Relaxed crystal structures

Bi3OsO7 (P21), relaxed in r2SCAN:
{"group": "P2_1", "cell": {"a": 6.648, "b": 7.536, "c": 6.67, "beta": 107.87}, "sites": [["Bi", "2a", 0.0006, 0, 0.0201], ["Bi", "2a", 0.4643, 0.2436, 0.9532], ["Bi", "2a", 0.4798, 0.9945, 0.4927], ["Os", "2a", 0.0013, 0.7418, 0.5011], ["O", "2a", 0.0207, 0.7795, 0.7937], ["O", "2a", 0.0468, 0.9918, 0.4538], ["O", "2a", 0.0673, 0.2064, 0.8087], ["O", "2a", 0.3049, 0.7077, 0.5677], ["O", "2a", 0.315, 0.2758, 0.5841], ["O", "2a", 0.3599, 0.9787, 0.1299], ["O", "2a", 0.3627, 0.5359, 0.1473]]}

La3OsO7 (Cmcm), relaxed in r2SCAN:
{"group": "Cmcm", "cell": {"a": 7.74, "b": 11.048, "c": 7.729}, "sites": [["La", "4a", 0, 0, 0], ["La", "8g", 0.235, 0.2655, 0.25], ["Os", "4b", 0, 0.5, 0], ["O", "4c", 0, 0.1332, 0.25], ["O", "4c", 0, 0.4506, 0.25], ["O", "4c", 0, 0.8705, 0.25], ["O", "16h", 0.187, 0.3799, 0.5248]]}

YBi2OsO7 (Amm2), relaxed in r2SCAN:
{"group": "Amm2", "cell": {"a": 7.48, "b": 7.335, "c": 11.052}, "sites": [["Y", "4c", 0.2485, 0, 0], ["Bi", "4d", 0, 0.2462, 0.2579], ["Bi", "4e", 0.5, 0.2278, 0.2701], ["Os", "4c", 0.2518, 0, 0.5301], ["O", "2a", 0, 0, 0.1043], ["O", "2a", 0, 0, 0.5802], ["O", "2a", 0, 0, 0.8559], ["O", "2b", 0.5, 0, 0.1102], ["O", "2b", 0.5, 0, 0.5011], ["O", "2b", 0.5, 0, 0.8557], ["O", "8f", 0.2225, 0.1992, 0.414], ["O", "8f", 0.2735, 0.1946, 0.6547]]}

YBi2SbO7 (Amm2), no spin, relaxed in r2SCAN:
{"group": "Amm2", "cell": {"a": 7.592, "b": 7.371, "c": 11.098}, "sites": [["Y", "4c", 0.2481, 0, 0], ["Bi", "4d", 0, 0.2487, 0.2576], ["Bi", "4e", 0.5, 0.2288, 0.2667], ["Sb", "4c", 0.2497, 0, 0.5274], ["O", "2a", 0, 0, 0.1026], ["O", "2a", 0, 0, 0.587], ["O", "2a", 0, 0, 0.8553], ["O", "2b", 0.5, 0, 0.1078], ["O", "2b", 0.5, 0, 0.4869], ["O", "2b", 0.5, 0, 0.8546], ["O", "8f", 0.2156, 0.2013, 0.4121], ["O", "8f", 0.2776, 0.1942, 0.6516]]}

Li2MgTc2O6 (P21), relaxed in r2SCAN:
{"group": "P2_1", "cell": {"a": 5.001, "b": 10.064, "c": 5.005, "beta": 116.35}, "sites": [["Li", "2a", 0.0791, 0, 0.389], ["Li", "2a", 0.2439, 0.5043, 0.2468], ["Mg", "2a", 0.0645, 0.2386, 0.7112], ["Tc", "2a", 0.2951, 0.7462, 0.9431], ["Tc", "2a", 0.4112, 0.2393, 0.3555], ["O", "2a", 0.0488, 0.1354, 0.0526], ["O", "2a", 0.0538, 0.3471, 0.3609], ["O", "2a", 0.2542, 0.6223, 0.6111], ["O", "2a", 0.2878, 0.8439, 0.3044], ["O", "2a", 0.3676, 0.3624, 0.0284], ["O", "2a", 0.4059, 0.1355, 0.7025]]}

Li2MgMn2O6 (C2221), relaxed in r2SCAN:
{"group": "C222_1", "cell": {"a": 4.96, "b": 8.59, "c": 9.906}, "sites": [["Li", "8c", 0.1573, 0.159, 0.0036], ["Mg", "4b", 0, 0.3156, 0.25], ["Mn", "4b", 0, 0.6441, 0.25], ["Mn", "4b", 0, 0.9799, 0.25], ["O", "8c", 0.1408, 0.1934, 0.6443], ["O", "8c", 0.1726, 0.1365, 0.3518], ["O", "8c", 0.1844, 0.4877, 0.3548]]}

Bi3TcO7 (P21), relaxed in r2SCAN:
{"group": "P2_1", "cell": {"a": 6.643, "b": 7.52, "c": 6.657, "beta": 107.8}, "sites": [["Bi", "2a", 0.0004, 0, 0.0207], ["Bi", "2a", 0.4609, 0.243, 0.95], ["Bi", "2a", 0.4786, 0.9947, 0.4911], ["Tc", "2a", 0.0041, 0.7426, 0.5034], ["O", "2a", 0.0195, 0.7808, 0.7943], ["O", "2a", 0.0505, 0.991, 0.45], ["O", "2a", 0.0684, 0.2005, 0.8075], ["O", "2a", 0.3062, 0.7054, 0.57], ["O", "2a", 0.3156, 0.2806, 0.5848], ["O", "2a", 0.3579, 0.9801, 0.1286], ["O", "2a", 0.3628, 0.5361, 0.1488]]}

Bi2InOsO7 (Amm2), relaxed in r2SCAN:
{"group": "Amm2", "cell": {"a": 3.701, "b": 7.232, "c": 11.097}, "sites": [["Bi", "4d", 0, 0.2289, 0], ["In", "2b", 0.5, 0, 0.2759], ["Os", "2b", 0.5, 0, 0.732], ["O", "2a", 0, 0, 0.1787], ["O", "2a", 0, 0, 0.4235], ["O", "2a", 0, 0, 0.7318], ["O", "4e", 0.5, 0.1918, 0.6061], ["O", "4e", 0.5, 0.2084, 0.8505]]}

Tl2YOsO7 (Cmmm), relaxed in r2SCAN:
{"group": "Cmmm", "cell": {"a": 7.228, "b": 10.723, "c": 3.73}, "sites": [["Tl", "4e", 0.25, 0.25, 0], ["Y", "2c", 0.5, 0, 0.5], ["Os", "2d", 0, 0, 0.5], ["O", "2a", 0, 0, 0], ["O", "4i", 0, 0.3674, 0], ["O", "8q", 0.2029, 0.1229, 0.5]]}

Tl2YTaO7 (Cmmm), no spin, relaxed in r2SCAN:
{"group": "Cmmm", "cell": {"a": 7.154, "b": 10.715, "c": 3.835}, "sites": [["Tl", "4e", 0.25, 0.25, 0], ["Y", "2c", 0.5, 0, 0.5], ["Ta", "2d", 0, 0, 0.5], ["O", "2a", 0, 0, 0], ["O", "4i", 0, 0.3672, 0], ["O", "8q", 0.2069, 0.1248, 0.5]]}

La2HfTcO7 (C2221), relaxed in r2SCAN:
{"group": "C222_1", "cell": {"a": 7.858, "b": 10.999, "c": 7.284}, "sites": [["Hf", "4a", 0.0629, 0, 0], ["La", "8c", 0.2339, 0.2705, 0.7721], ["Tc", "4a", 0.492, 0, 0], ["O", "4b", 0, 0.1067, 0.25], ["O", "4b", 0, 0.5736, 0.25], ["O", "4b", 0, 0.8784, 0.25], ["O", "8c", 0.1526, 0.3714, 0.057], ["O", "8c", 0.2335, 0.3884, 0.4895]]}

KSrFe3O6 (C2221), relaxed in r2SCAN:
{"group": "C222_1", "cell": {"a": 9.716, "b": 14.914, "c": 5.145}, "sites": [["K", "4a", 0.6506, 0, 0], ["Sr", "4b", 0, 0.1786, 0.25], ["Fe", "4a", 0.1113, 0, 0], ["Fe", "8c", 0.3181, 0.1933, 0.1427], ["O", "4b", 0, 0.9466, 0.25], ["O", "4b", 0, 0.6921, 0.25], ["O", "8c", 0.2181, 0.0869, 0.1601], ["O", "8c", 0.3029, 0.2266, 0.8001]]}

RbBaFe3O6 (C2221), relaxed in r2SCAN:
{"group": "C222_1", "cell": {"a": 9.936, "b": 14.545, "c": 5.628}, "sites": [["Rb", "4a", 0.7132, 0, 0], ["Ba", "4b", 0, 0.1919, 0.25], ["Fe", "4a", 0.1186, 0, 0], ["Fe", "8c", 0.3179, 0.1988, 0.1995], ["O", "4b", 0, 0.9948, 0.25], ["O", "4b", 0, 0.6953, 0.25], ["O", "8c", 0.2256, 0.1, 0.0683], ["O", "8c", 0.2687, 0.2919, 0.9925]]}

K2Fe2TiO6 (C2221), relaxed in r2SCAN:
{"group": "C222_1", "cell": {"a": 9.674, "b": 14.141, "c": 5.677}, "sites": [["K", "4a", 0.7078, 0, 0], ["K", "4b", 0, 0.2379, 0.25], ["Ti", "4a", 0.1081, 0, 0], ["Fe", "8c", 0.315, 0.1997, 0.2268], ["O", "4b", 0, 0.9615, 0.25], ["O", "4b", 0, 0.676, 0.25], ["O", "8c", 0.2168, 0.0921, 0.1061], ["O", "8c", 0.2576, 0.2927, 1.0252]]}

K2Fe2TiO6 (C2221), relaxed in HSE06:
{"group": "C222_1", "cell": {"a": 9.67, "b": 14.325, "c": 5.712}, "sites": [["K", "4a", 0.7081, 0, 0], ["K", "4b", 0, 0.2399, 0.25], ["Ti", "4a", 0.1079, 0, 0], ["Fe", "8c", 0.3148, 0.1979, 0.221], ["O", "4b", 0, 0.9644, 0.25], ["O", "4b", 0, 0.673, 0.25], ["O", "8c", 0.2163, 0.0904, 0.1047], ["O", "8c", 0.2606, 0.2892, 0.0152]]}
